Relaxed structures from a DFT study of Al at the Σ9 (221)[1-10] symmetric tilt grain boundary in fcc Cu

They can include metastable forms and reference structures, such as a clean host or a free molecule. Learned potentials proposed many of the starting structures, and made any amorphous part.

A periodic cell (AlCu159), relaxed in r2SCAN with the first 24 atoms held:
160
Lattice="5.0567 7.5851 0 -5.0567 7.5851 0 0 0 24.3459" pbc="T T T"
Cu 0 0.867 0.545
Cu -2.528 8.452 0.545
Cu 0 8.452 0.545
Cu 2.528 8.452 0.545
Cu -1.264 2.915 1.049
Cu 1.264 2.915 1.049
Cu -1.264 10.5 1.049
Cu 1.264 10.5 1.049
Cu -2.529 5.087 1.557
Cu 0 5.087 1.557
Cu 2.529 5.087 1.557
Cu 0 12.672 1.557
Cu -3.793 8.88 22.789
Cu -1.264 8.88 22.789
Cu 1.264 8.88 22.789
Cu 3.793 8.88 22.789
Cu -2.529 6.708 23.297
Cu 0 6.707 23.297
Cu 2.529 6.708 23.297
Cu 0 14.293 23.297
Cu -1.264 4.66 23.801
Cu 1.264 4.66 23.801
Cu -1.264 12.245 23.801
Cu 1.264 12.245 23.801
Cu -3.789 7.139 2.215
Cu -1.26 7.138 2.214
Cu 1.268 7.139 2.215
Cu 3.796 7.139 2.215
Cu 0.008 1.671 2.859
Cu -2.52 9.254 2.857
Cu 0.008 9.254 2.856
Cu 2.536 9.256 2.858
Cu -1.255 3.805 3.385
Cu 1.273 3.804 3.384
Cu -1.255 11.39 3.382
Cu 1.273 11.389 3.383
Cu -2.518 5.895 3.986
Cu 0.01 5.895 3.987
Cu 2.539 5.896 3.986
Cu 0.01 13.481 3.985
Cu -3.778 7.985 4.618
Cu -1.25 7.984 4.615
Cu 1.278 7.985 4.618
Cu 3.807 7.986 4.617
Cu 0.016 2.528 5.191
Cu -2.512 10.111 5.184
Cu 0.016 10.111 5.184
Cu 2.544 10.113 5.19
Cu -1.247 4.635 5.774
Cu 1.282 4.634 5.77
Cu -1.246 12.219 5.766
Cu 1.281 12.219 5.769
Cu -2.506 6.721 6.396
Cu 0.021 6.72 6.397
Cu 2.549 6.72 6.395
Cu 0.021 14.306 6.394
Cu -3.769 8.828 6.975
Cu -1.241 8.825 6.972
Cu 1.286 8.827 6.975
Cu 3.815 8.827 6.978
Cu 0.025 10.95 7.538
Cu -2.505 10.95 7.539
Cu 0.023 3.369 7.551
Cu 2.552 10.954 7.55
Cu -1.237 5.462 8.184
Cu 1.286 5.46 8.178
Cu -1.236 13.042 8.175
Cu 1.297 13.046 8.177
Cu -5.023 7.554 8.784
Cu -2.496 7.553 8.785
Cu 0.027 7.553 8.785
Cu 2.554 7.553 8.784
Cu -1.233 2.099 9.313
Cu 1.295 2.098 9.308
Cu -1.233 9.682 9.303
Cu 1.296 9.683 9.307
Cu 2.554 4.2 9.935
Cu 0.045 11.784 9.934
Cu -2.489 4.214 9.95
Cu 0.031 4.215 9.951
Al 3.829 6.237 10.65
Cu -3.745 6.269 10.623
Cu -1.229 6.272 10.619
Cu 1.29 6.269 10.625
Cu 0.048 0.87 11.131
Cu -2.483 8.453 11.122
Cu 0.037 8.454 11.12
Cu 2.563 8.456 11.129
Cu -1.225 2.916 11.631
Cu 1.303 2.917 11.629
Cu -1.225 10.507 11.625
Cu 1.303 10.502 11.629
Cu -2.495 6.718 12.726
Cu 0.02 6.72 12.726
Cu 2.541 6.721 12.74
Cu 0.043 14.304 12.741
Cu -1.237 4.664 13.223
Cu 1.285 4.663 13.226
Cu 1.298 12.246 13.229
Cu -1.237 12.252 13.228
Cu 0.032 2.487 13.732
Cu -2.495 10.082 13.732
Cu 0.03 10.081 13.733
Cu 2.56 10.072 13.732
Cu -3.759 8.03 14.403
Cu -1.237 8.029 14.402
Cu 1.285 8.029 14.405
Cu 3.82 8.023 14.407
Cu -2.504 5.907 15.037
Cu 0.023 5.907 15.037
Cu 2.551 5.905 15.044
Cu 0.025 13.489 15.044
Cu -1.241 3.77 15.558
Cu 1.287 3.77 15.56
Cu -1.24 11.356 15.563
Cu 1.289 11.354 15.562
Cu 0.023 1.681 16.17
Cu -2.505 9.268 16.172
Cu 0.022 9.268 16.172
Cu 2.551 9.266 16.17
Cu -3.773 7.174 16.8
Cu -1.245 7.173 16.799
Cu 1.284 7.174 16.801
Cu 3.812 7.173 16.803
Cu -2.509 5.045 17.367
Cu 0.018 5.045 17.366
Cu 2.547 5.044 17.37
Cu 0.019 12.628 17.371
Cu -1.247 2.938 17.95
Cu 1.281 2.938 17.951
Cu -1.247 10.523 17.953
Cu 1.282 10.522 17.952
Cu 0.014 0.851 18.578
Cu -2.514 8.435 18.577
Cu 0.015 8.435 18.577
Cu 2.543 8.436 18.578
Cu -3.779 6.327 19.158
Cu -1.251 6.326 19.157
Cu 1.277 6.327 19.158
Cu 3.806 6.326 19.159
Cu -2.516 4.199 19.728
Cu 0.011 4.199 19.728
Cu 2.54 4.199 19.729
Cu 0.012 11.784 19.73
Cu -1.256 2.109 20.36
Cu 1.273 2.108 20.36
Cu -1.256 9.692 20.359
Cu 1.272 9.693 20.36
Cu 0.007 0.016 20.964
Cu -2.521 7.602 20.963
Cu 0.007 7.601 20.964
Cu 2.535 7.602 20.963
Cu -1.258 5.466 21.488
Cu 1.27 5.466 21.488
Cu -1.258 13.051 21.488
Cu 1.271 13.051 21.488
Cu 0.003 3.349 22.131
Cu -2.525 10.934 22.131
Cu 0.003 10.933 22.131
Cu 2.531 10.934 22.131

A periodic cell (AlCu159), relaxed in r2SCAN with the first 24 atoms held:
160
Lattice="5.0567 7.5851 0 -5.0567 7.5851 0 0 0 24.3459" pbc="T T T"
Cu 0 0.867 0.545
Cu -2.528 8.452 0.545
Cu 0 8.452 0.545
Cu 2.528 8.452 0.545
Cu -1.264 2.915 1.049
Cu 1.264 2.915 1.049
Cu -1.264 10.5 1.049
Cu 1.264 10.5 1.049
Cu -2.529 5.087 1.557
Cu 0 5.087 1.557
Cu 2.529 5.087 1.557
Cu 0 12.672 1.557
Cu -3.793 8.88 22.789
Cu -1.264 8.88 22.789
Cu 1.264 8.88 22.789
Cu 3.793 8.88 22.789
Cu -2.529 6.708 23.297
Cu 0 6.707 23.297
Cu 2.529 6.708 23.297
Cu 0 14.293 23.297
Cu -1.264 4.66 23.801
Cu 1.264 4.66 23.801
Cu -1.264 12.245 23.801
Cu 1.264 12.245 23.801
Cu -3.789 7.142 2.216
Cu -1.261 7.142 2.216
Cu 1.268 7.141 2.215
Cu 3.796 7.141 2.215
Cu 0.007 1.674 2.858
Cu -2.521 9.26 2.858
Cu 0.008 9.259 2.858
Cu 2.536 9.259 2.858
Cu -1.256 3.809 3.383
Cu 1.272 3.809 3.384
Cu -1.256 11.395 3.385
Cu 1.272 11.394 3.384
Cu -2.519 5.901 3.984
Cu 0.009 5.901 3.986
Cu 2.538 5.902 3.987
Cu 0.009 13.487 3.987
Cu -3.779 7.994 4.618
Cu -1.251 7.993 4.617
Cu 1.278 7.992 4.618
Cu 3.805 7.992 4.619
Cu 0.015 2.535 5.19
Cu -2.514 10.12 5.191
Cu 0.014 10.12 5.19
Cu 2.543 10.12 5.189
Cu -1.248 4.643 5.768
Cu 1.281 4.644 5.771
Cu -1.249 12.229 5.771
Cu 1.28 12.229 5.769
Cu -2.509 6.732 6.389
Cu 0.019 6.732 6.393
Cu 2.547 6.732 6.397
Cu 0.02 14.318 6.394
Cu -3.772 8.839 6.981
Cu -1.243 8.838 6.98
Cu 1.286 8.839 6.979
Cu 3.813 8.84 6.979
Cu 0.022 3.382 7.547
Cu 0.021 10.967 7.548
Cu 2.55 10.969 7.545
Cu -2.507 10.962 7.552
Cu -1.24 5.478 8.171
Cu 1.289 5.474 8.176
Cu -1.239 13.06 8.176
Cu 1.291 13.064 8.172
Cu -5.037 7.564 8.786
Cu -2.501 7.567 8.784
Cu 0.034 7.563 8.784
Cu 2.555 7.564 8.788
Cu -1.241 2.118 9.309
Cu 1.288 2.107 9.32
Cu -1.23 9.691 9.319
Cu 1.298 9.703 9.309
Cu -2.497 4.243 9.941
Cu 0.025 4.238 9.937
Cu 2.56 4.236 9.94
Cu 0.038 11.824 9.937
Cu -3.762 6.292 10.61
Cu -1.228 6.291 10.609
Cu 1.3 6.277 10.615
Cu 3.823 6.278 10.615
Cu 0.016 0.877 11.134
Cu 0.062 8.461 11.135
Cu 2.567 8.456 11.127
Al -2.49 8.476 11.227
Cu -1.237 2.934 11.62
Cu 1.278 2.958 11.625
Cu -1.207 10.544 11.624
Cu 1.31 10.518 11.619
Cu -2.504 6.633 12.731
Cu 0.02 6.694 12.716
Cu 2.551 6.71 12.716
Cu 0.026 14.279 12.715
Cu 1.295 4.666 13.246
Cu -1.247 12.251 13.245
Cu -1.226 4.631 13.253
Cu 1.275 12.217 13.251
Cu 0.028 2.477 13.732
Cu -2.5 10.064 13.716
Cu 0.028 10.06 13.731
Cu 2.556 10.056 13.729
Cu -3.764 8.004 14.385
Cu -1.247 8.004 14.385
Cu 1.284 8.008 14.393
Cu 3.819 8.008 14.393
Cu 0.018 5.898 15.043
Cu 2.549 5.903 15.045
Cu 0.022 13.483 15.042
Cu -2.508 5.884 15.052
Cu -1.244 3.751 15.573
Cu 1.285 3.757 15.562
Cu -1.244 11.342 15.561
Cu 1.284 11.337 15.571
Cu 0.021 1.664 16.162
Cu 0.016 9.248 16.162
Cu 2.547 9.248 16.165
Cu -2.51 9.253 16.158
Cu -3.775 7.165 16.799
Cu -1.25 7.164 16.8
Cu 1.279 7.164 16.802
Cu 3.81 7.164 16.801
Cu -2.513 5.034 17.377
Cu 0.015 5.035 17.37
Cu 2.544 5.036 17.368
Cu 0.015 12.621 17.369
Cu 1.278 2.927 17.947
Cu -1.25 10.512 17.947
Cu -1.25 2.925 17.951
Cu 1.278 10.51 17.95
Cu 0.012 0.843 18.576
Cu -2.517 8.429 18.575
Cu 0.011 8.427 18.577
Cu 2.54 8.427 18.577
Cu -3.782 6.321 19.159
Cu -1.253 6.321 19.159
Cu 1.275 6.32 19.159
Cu 3.804 6.32 19.159
Cu -2.519 4.192 19.73
Cu 0.009 4.192 19.727
Cu 2.538 4.193 19.726
Cu 0.01 11.778 19.727
Cu -1.258 2.103 20.36
Cu 1.271 2.104 20.359
Cu -1.258 9.688 20.359
Cu 1.271 9.688 20.36
Cu 0.006 0.013 20.963
Cu -2.522 7.598 20.963
Cu 0.007 7.598 20.964
Cu 2.534 7.598 20.963
Cu -1.259 5.463 21.488
Cu 1.269 5.463 21.488
Cu -1.259 13.048 21.487
Cu 1.269 13.048 21.488
Cu 0.002 3.347 22.131
Cu -2.527 10.932 22.13
Cu 0.002 10.932 22.131
Cu 2.531 10.931 22.132

A periodic cell (AlCu159), relaxed in r2SCAN with the first 24 atoms held:
160
Lattice="5.0567 7.5851 0 -5.0567 7.5851 0 0 0 24.3459" pbc="T T T"
Cu 0 0.867 0.545
Cu -2.528 8.452 0.545
Cu 0 8.452 0.545
Cu 2.528 8.452 0.545
Cu -1.264 2.915 1.049
Cu 1.264 2.915 1.049
Cu -1.264 10.5 1.049
Cu 1.264 10.5 1.049
Cu -2.529 5.087 1.557
Cu 0 5.087 1.557
Cu 2.529 5.087 1.557
Cu 0 12.672 1.557
Cu -3.793 8.88 22.789
Cu -1.264 8.88 22.789
Cu 1.264 8.88 22.789
Cu 3.793 8.88 22.789
Cu -2.529 6.708 23.297
Cu 0 6.707 23.297
Cu 2.529 6.708 23.297
Cu 0 14.293 23.297
Cu -1.264 4.66 23.801
Cu 1.264 4.66 23.801
Cu -1.264 12.245 23.801
Cu 1.264 12.245 23.801
Cu -3.788 7.14 2.216
Cu -1.26 7.14 2.216
Cu 1.268 7.14 2.216
Cu 3.797 7.14 2.216
Cu 0.009 1.672 2.859
Cu -2.519 9.257 2.855
Cu 0.009 9.257 2.858
Cu 2.537 9.258 2.86
Cu -1.255 3.807 3.385
Cu 1.274 3.807 3.384
Cu -1.255 11.392 3.383
Cu 1.273 11.391 3.385
Cu -2.518 5.896 3.988
Cu 0.011 5.897 3.988
Cu 2.539 5.899 3.986
Cu 0.012 13.482 3.988
Cu -3.776 7.988 4.617
Cu -1.25 7.988 4.617
Cu 1.28 7.989 4.619
Cu 3.808 7.989 4.62
Cu 0.018 2.531 5.19
Cu -2.511 10.114 5.184
Cu 0.016 10.116 5.19
Cu 2.545 10.116 5.193
Cu -1.246 4.637 5.775
Cu 1.282 4.639 5.771
Cu -1.245 12.224 5.77
Cu 1.283 12.222 5.775
Cu -2.506 6.722 6.396
Cu 0.02 6.726 6.395
Cu 2.551 6.724 6.396
Cu 0.026 14.311 6.394
Cu -3.767 8.833 6.976
Cu -1.241 8.832 6.975
Cu 1.288 8.832 6.98
Cu 3.817 8.832 6.98
Cu -2.503 10.958 7.545
Cu 0.022 3.373 7.552
Cu 0.029 10.958 7.552
Cu 2.554 10.959 7.557
Cu -1.238 5.464 8.185
Cu 1.287 5.468 8.178
Cu 1.296 13.05 8.185
Cu -1.227 13.053 8.177
Cu -5.021 7.558 8.778
Cu -2.497 7.557 8.779
Cu 0.026 7.557 8.78
Cu 2.559 7.562 8.783
Cu -1.233 2.105 9.316
Cu 1.292 2.099 9.313
Cu -1.226 9.682 9.312
Cu 1.299 9.689 9.317
Cu -2.492 4.219 9.961
Cu 0.03 4.223 9.971
Al 2.565 4.23 9.995
Cu 0.043 11.807 9.971
Cu -3.752 6.279 10.614
Cu -1.232 6.279 10.615
Cu 1.291 6.298 10.615
Cu 3.84 6.298 10.612
Cu 0.038 0.858 11.119
Cu -2.484 8.436 11.119
Cu 0.049 8.443 11.12
Cu 2.572 8.451 11.127
Cu -1.226 2.903 11.639
Cu 1.309 10.488 11.639
Cu 1.296 2.881 11.653
Cu -1.213 10.466 11.653
Cu -2.502 6.705 12.722
Cu 0.022 6.709 12.722
Cu 2.555 6.709 12.718
Cu 0.03 14.293 12.72
Cu -1.238 4.659 13.223
Cu 1.289 4.658 13.22
Cu -1.237 12.242 13.22
Cu 1.29 12.244 13.223
Cu 2.56 10.077 13.744
Cu 0.026 2.493 13.751
Cu -2.497 10.079 13.754
Cu 0.037 10.077 13.752
Cu -3.766 8.022 14.393
Cu -1.238 8.021 14.395
Cu 1.291 8.018 14.393
Cu 3.82 8.019 14.392
Cu -2.505 5.904 15.035
Cu 0.024 5.902 15.035
Cu 2.552 5.903 15.033
Cu 0.023 13.488 15.034
Cu -1.242 3.772 15.567
Cu 1.287 3.772 15.565
Cu -1.239 11.356 15.566
Cu 1.289 11.357 15.567
Cu 0.022 1.677 16.169
Cu -2.506 9.262 16.172
Cu 0.023 9.261 16.169
Cu 2.55 9.261 16.166
Cu -3.775 7.17 16.796
Cu -1.246 7.17 16.797
Cu 1.283 7.17 16.797
Cu 3.811 7.171 16.796
Cu -2.511 5.046 17.371
Cu 0.017 5.045 17.37
Cu 2.546 5.045 17.368
Cu 0.018 12.63 17.369
Cu -1.249 2.936 17.95
Cu 1.28 2.937 17.951
Cu -1.248 10.521 17.951
Cu 1.281 10.521 17.951
Cu 0.013 0.849 18.576
Cu -2.515 8.433 18.576
Cu 0.013 8.433 18.575
Cu 2.542 8.434 18.575
Cu -3.78 6.327 19.158
Cu -1.251 6.327 19.159
Cu 1.277 6.326 19.157
Cu 3.805 6.326 19.157
Cu -2.517 4.199 19.728
Cu 0.011 4.199 19.728
Cu 2.539 4.199 19.728
Cu 0.012 11.783 19.728
Cu -1.257 2.107 20.358
Cu 1.272 2.108 20.358
Cu -1.256 9.692 20.358
Cu 1.272 9.692 20.359
Cu 0.007 0.017 20.963
Cu -2.521 7.602 20.963
Cu 0.007 7.601 20.963
Cu 2.535 7.601 20.963
Cu -1.259 5.466 21.488
Cu 1.27 5.466 21.487
Cu -1.258 13.05 21.488
Cu 1.27 13.051 21.488
Cu 0.002 3.349 22.13
Cu -2.526 10.933 22.13
Cu 0.003 10.933 22.13
Cu 2.531 10.933 22.131

A periodic cell (AlCu159), relaxed in r2SCAN with the first 24 atoms held:
160
Lattice="5.0567 7.5851 0 -5.0567 7.5851 0 0 0 24.3459" pbc="T T T"
Cu 0 0.867 0.545
Cu -2.528 8.452 0.545
Cu 0 8.452 0.545
Cu 2.528 8.452 0.545
Cu -1.264 2.915 1.049
Cu 1.264 2.915 1.049
Cu -1.264 10.5 1.049
Cu 1.264 10.5 1.049
Cu -2.529 5.087 1.557
Cu 0 5.087 1.557
Cu 2.529 5.087 1.557
Cu 0 12.672 1.557
Cu -3.793 8.88 22.789
Cu -1.264 8.88 22.789
Cu 1.264 8.88 22.789
Cu 3.793 8.88 22.789
Cu -2.529 6.708 23.297
Cu 0 6.707 23.297
Cu 2.529 6.708 23.297
Cu 0 14.293 23.297
Cu -1.264 4.66 23.801
Cu 1.264 4.66 23.801
Cu -1.264 12.245 23.801
Cu 1.264 12.245 23.801
Cu -3.789 7.139 2.217
Cu -1.261 7.139 2.217
Cu 1.268 7.14 2.216
Cu 3.796 7.14 2.215
Cu 0.008 1.671 2.858
Cu -2.521 9.255 2.858
Cu 0.007 9.255 2.859
Cu 2.536 9.258 2.858
Cu -1.256 3.806 3.386
Cu 1.273 3.805 3.383
Cu -1.256 11.39 3.382
Cu 1.273 11.391 3.385
Cu -2.519 5.897 3.991
Cu 0.011 5.896 3.988
Cu 2.539 5.894 3.982
Cu 0.009 13.481 3.987
Cu -3.779 7.986 4.621
Cu -1.251 7.986 4.621
Cu 1.278 7.987 4.619
Cu 3.806 7.987 4.618
Cu 0.017 2.53 5.188
Cu -2.513 10.112 5.187
Cu 0.014 10.115 5.188
Cu 2.544 10.114 5.191
Cu -1.247 4.636 5.775
Cu 1.281 4.634 5.769
Cu -1.246 12.218 5.768
Cu 1.281 12.221 5.774
Cu -2.508 6.722 6.403
Cu 0.016 6.721 6.399
Cu 2.549 6.716 6.388
Cu 0.025 14.306 6.398
Cu -3.767 8.833 6.979
Cu -1.246 8.833 6.98
Cu 1.281 8.834 6.978
Cu 3.822 8.834 6.977
Cu 0.023 3.372 7.55
Cu -2.506 10.96 7.546
Cu 0.023 10.957 7.55
Cu 2.551 10.96 7.554
Cu -1.242 5.461 8.189
Cu 1.283 5.456 8.182
Cu -1.231 13.04 8.181
Cu 1.293 13.045 8.189
Cu -5.014 7.554 8.793
Cu -2.501 7.555 8.79
Cu 0.013 7.555 8.794
Al 2.556 7.55 8.81
Cu -1.229 2.114 9.322
Cu 1.296 2.11 9.311
Cu -1.238 9.696 9.311
Cu 1.287 9.7 9.322
Cu -2.496 4.224 9.963
Cu 0.03 4.223 9.958
Cu 2.561 4.222 9.956
Cu 0.034 11.809 9.958
Cu -3.757 6.273 10.627
Cu -1.234 6.273 10.627
Cu 1.291 6.264 10.643
Cu 3.832 6.264 10.642
Cu 0.043 0.869 11.131
Cu -2.488 8.452 11.121
Cu 0.037 8.454 11.132
Cu 2.568 8.461 11.164
Cu -1.223 2.925 11.638
Cu 1.303 2.915 11.63
Cu -1.227 10.5 11.63
Cu 1.299 10.51 11.638
Cu -2.506 6.718 12.725
Cu 0.018 6.716 12.73
Cu 2.551 6.704 12.737
Cu 0.026 14.301 12.73
Cu -1.244 4.67 13.229
Cu 1.282 4.663 13.221
Cu -1.239 12.248 13.223
Cu 1.287 12.255 13.229
Cu 0.027 2.495 13.737
Cu -2.501 10.08 13.735
Cu 0.028 10.08 13.738
Cu 2.556 10.081 13.737
Cu -3.769 8.027 14.398
Cu -1.242 8.027 14.398
Cu 1.287 8.026 14.396
Cu 3.815 8.026 14.396
Cu -2.509 5.909 15.039
Cu 0.021 5.907 15.04
Cu 2.548 5.903 15.042
Cu 0.018 13.492 15.04
Cu -1.244 3.773 15.563
Cu 1.284 3.771 15.561
Cu -1.244 11.356 15.562
Cu 1.285 11.358 15.564
Cu 0.018 1.681 16.168
Cu -2.509 9.266 16.169
Cu 0.02 9.266 16.168
Cu 2.547 9.266 16.168
Cu -3.777 7.174 16.799
Cu -1.248 7.175 16.799
Cu 1.28 7.175 16.799
Cu 3.808 7.174 16.799
Cu -2.513 5.047 17.369
Cu 0.015 5.046 17.369
Cu 2.544 5.045 17.37
Cu 0.015 12.631 17.369
Cu -1.25 2.938 17.951
Cu 1.278 2.938 17.95
Cu -1.249 10.523 17.95
Cu 1.279 10.524 17.951
Cu 0.012 0.851 18.577
Cu -2.517 8.436 18.576
Cu 0.012 8.436 18.576
Cu 2.54 8.436 18.577
Cu -3.782 6.328 19.158
Cu -1.253 6.328 19.158
Cu 1.275 6.328 19.157
Cu 3.804 6.328 19.158
Cu -2.518 4.2 19.728
Cu 0.01 4.2 19.728
Cu 2.538 4.199 19.729
Cu 0.01 11.785 19.728
Cu -1.257 2.109 20.359
Cu 1.271 2.109 20.359
Cu -1.258 9.694 20.359
Cu 1.271 9.694 20.359
Cu 0.006 0.017 20.963
Cu -2.522 7.603 20.963
Cu 0.006 7.602 20.963
Cu 2.534 7.602 20.963
Cu -1.259 5.467 21.488
Cu 1.269 5.467 21.487
Cu -1.259 13.052 21.488
Cu 1.269 13.052 21.488
Cu 0.002 3.349 22.131
Cu -2.526 10.934 22.131
Cu 0.002 10.934 22.131
Cu 2.53 10.934 22.13

A periodic cell (AlCu159), relaxed in r2SCAN with the first 24 atoms held:
160
Lattice="5.0567 7.5851 0 -5.0567 7.5851 0 0 0 24.3459" pbc="T T T"
Cu 0 0.867 0.545
Cu -2.528 8.452 0.545
Cu 0 8.452 0.545
Cu 2.528 8.452 0.545
Cu -1.264 2.915 1.049
Cu 1.264 2.915 1.049
Cu -1.264 10.5 1.049
Cu 1.264 10.5 1.049
Cu -2.529 5.087 1.557
Cu 0 5.087 1.557
Cu 2.529 5.087 1.557
Cu 0 12.672 1.557
Cu -3.793 8.88 22.789
Cu -1.264 8.88 22.789
Cu 1.264 8.88 22.789
Cu 3.793 8.88 22.789
Cu -2.529 6.708 23.297
Cu 0 6.707 23.297
Cu 2.529 6.708 23.297
Cu 0 14.293 23.297
Cu -1.264 4.66 23.801
Cu 1.264 4.66 23.801
Cu -1.264 12.245 23.801
Cu 1.264 12.245 23.801
Cu -3.789 7.14 2.214
Cu -1.261 7.139 2.214
Cu 1.268 7.139 2.214
Cu 3.796 7.139 2.215
Cu 0.008 1.67 2.858
Cu -2.521 9.256 2.857
Cu 0.009 9.255 2.856
Cu 2.537 9.255 2.858
Cu -1.256 3.804 3.383
Cu 1.272 3.805 3.383
Cu -1.256 11.39 3.382
Cu 1.272 11.389 3.383
Cu -2.518 5.895 3.984
Cu 0.009 5.894 3.984
Cu 2.537 5.896 3.985
Cu 0.01 13.481 3.985
Cu -3.779 7.985 4.617
Cu -1.251 7.985 4.614
Cu 1.278 7.985 4.616
Cu 3.806 7.985 4.619
Cu 0.015 2.526 5.189
Cu -2.514 10.111 5.186
Cu 0.015 10.111 5.185
Cu 2.543 10.111 5.189
Cu -1.248 4.633 5.768
Cu 1.28 4.635 5.768
Cu -1.248 12.221 5.766
Cu 1.281 12.22 5.767
Cu -2.508 6.72 6.39
Cu 0.019 6.721 6.389
Cu 2.547 6.721 6.395
Cu 0.02 14.306 6.395
Cu -3.772 8.825 6.978
Cu -1.243 8.826 6.972
Cu 1.285 8.825 6.977
Cu 3.813 8.826 6.981
Cu 0.022 3.37 7.547
Cu -2.507 10.954 7.54
Cu 0.023 10.954 7.539
Cu 2.551 10.955 7.547
Cu -1.239 5.46 8.173
Cu 1.285 5.462 8.172
Cu -1.238 13.045 8.172
Cu 1.294 13.047 8.172
Cu -2.501 7.546 8.778
Cu 0.027 7.546 8.777
Cu 2.556 7.543 8.788
Cu 0.026 15.128 8.788
Cu -1.235 2.101 9.309
Cu 1.288 2.099 9.305
Cu -1.235 9.681 9.302
Cu 1.299 9.683 9.305
Cu -2.492 4.22 9.947
Cu 0.027 4.219 9.946
Cu 2.553 4.22 9.933
Cu 0.04 11.805 9.932
Cu -3.759 6.264 10.616
Cu -1.231 6.27 10.613
Cu 1.296 6.264 10.617
Cu 3.825 6.251 10.627
Cu 0.032 0.851 11.113
Cu -2.499 8.434 11.114
Cu 0.05 8.433 11.113
Cu 2.576 8.435 11.114
Cu -1.227 2.904 11.627
Cu 1.282 2.903 11.627
Al -1.227 10.504 11.642
Cu 1.321 10.487 11.627
Cu -2.506 6.706 12.72
Cu 0.02 6.707 12.72
Cu 2.546 6.716 12.724
Cu 0.025 14.302 12.724
Cu -1.242 4.657 13.218
Cu 1.288 4.662 13.218
Cu 1.285 12.247 13.217
Cu -1.242 12.266 13.263
Cu 0.022 2.491 13.741
Cu 2.561 10.076 13.74
Cu -2.51 10.089 13.754
Cu 0.037 10.088 13.754
Cu -3.767 8.026 14.394
Cu -1.242 8.026 14.394
Cu 1.283 8.024 14.396
Cu 3.815 8.018 14.399
Cu -2.507 5.906 15.034
Cu 0.017 5.906 15.034
Cu 2.541 5.911 15.047
Cu 0.027 13.497 15.046
Cu -1.244 3.774 15.564
Cu 1.281 3.777 15.567
Cu -1.244 11.361 15.586
Cu 1.288 11.362 15.567
Cu 0.019 1.68 16.165
Cu -2.509 9.266 16.171
Cu 0.017 9.266 16.171
Cu 2.546 9.265 16.166
Cu -3.775 7.176 16.799
Cu -1.249 7.174 16.797
Cu 1.277 7.175 16.8
Cu 3.808 7.175 16.802
Cu -2.512 5.049 17.369
Cu 0.015 5.048 17.37
Cu 2.542 5.049 17.375
Cu 0.017 12.634 17.375
Cu -1.25 2.938 17.948
Cu 1.279 2.938 17.951
Cu -1.25 10.523 17.959
Cu 1.278 10.524 17.95
Cu 0.012 0.852 18.576
Cu -2.516 8.436 18.577
Cu 0.011 8.436 18.577
Cu 2.539 8.437 18.576
Cu -3.782 6.329 19.16
Cu -1.253 6.328 19.159
Cu 1.275 6.329 19.16
Cu 3.803 6.33 19.161
Cu -2.519 4.2 19.727
Cu 0.01 4.2 19.727
Cu 2.537 4.2 19.731
Cu 0.01 11.785 19.731
Cu -1.258 2.109 20.358
Cu 1.271 2.109 20.36
Cu -1.258 9.694 20.362
Cu 1.27 9.694 20.36
Cu 0.006 0.018 20.964
Cu -2.522 7.603 20.963
Cu 0.006 7.602 20.964
Cu 2.535 7.603 20.965
Cu -1.259 5.466 21.488
Cu 1.269 5.467 21.489
Cu -1.259 13.052 21.489
Cu 1.27 13.052 21.488
Cu 0.002 3.349 22.131
Cu -2.527 10.934 22.132
Cu 0.002 10.934 22.132
Cu 2.531 10.934 22.131
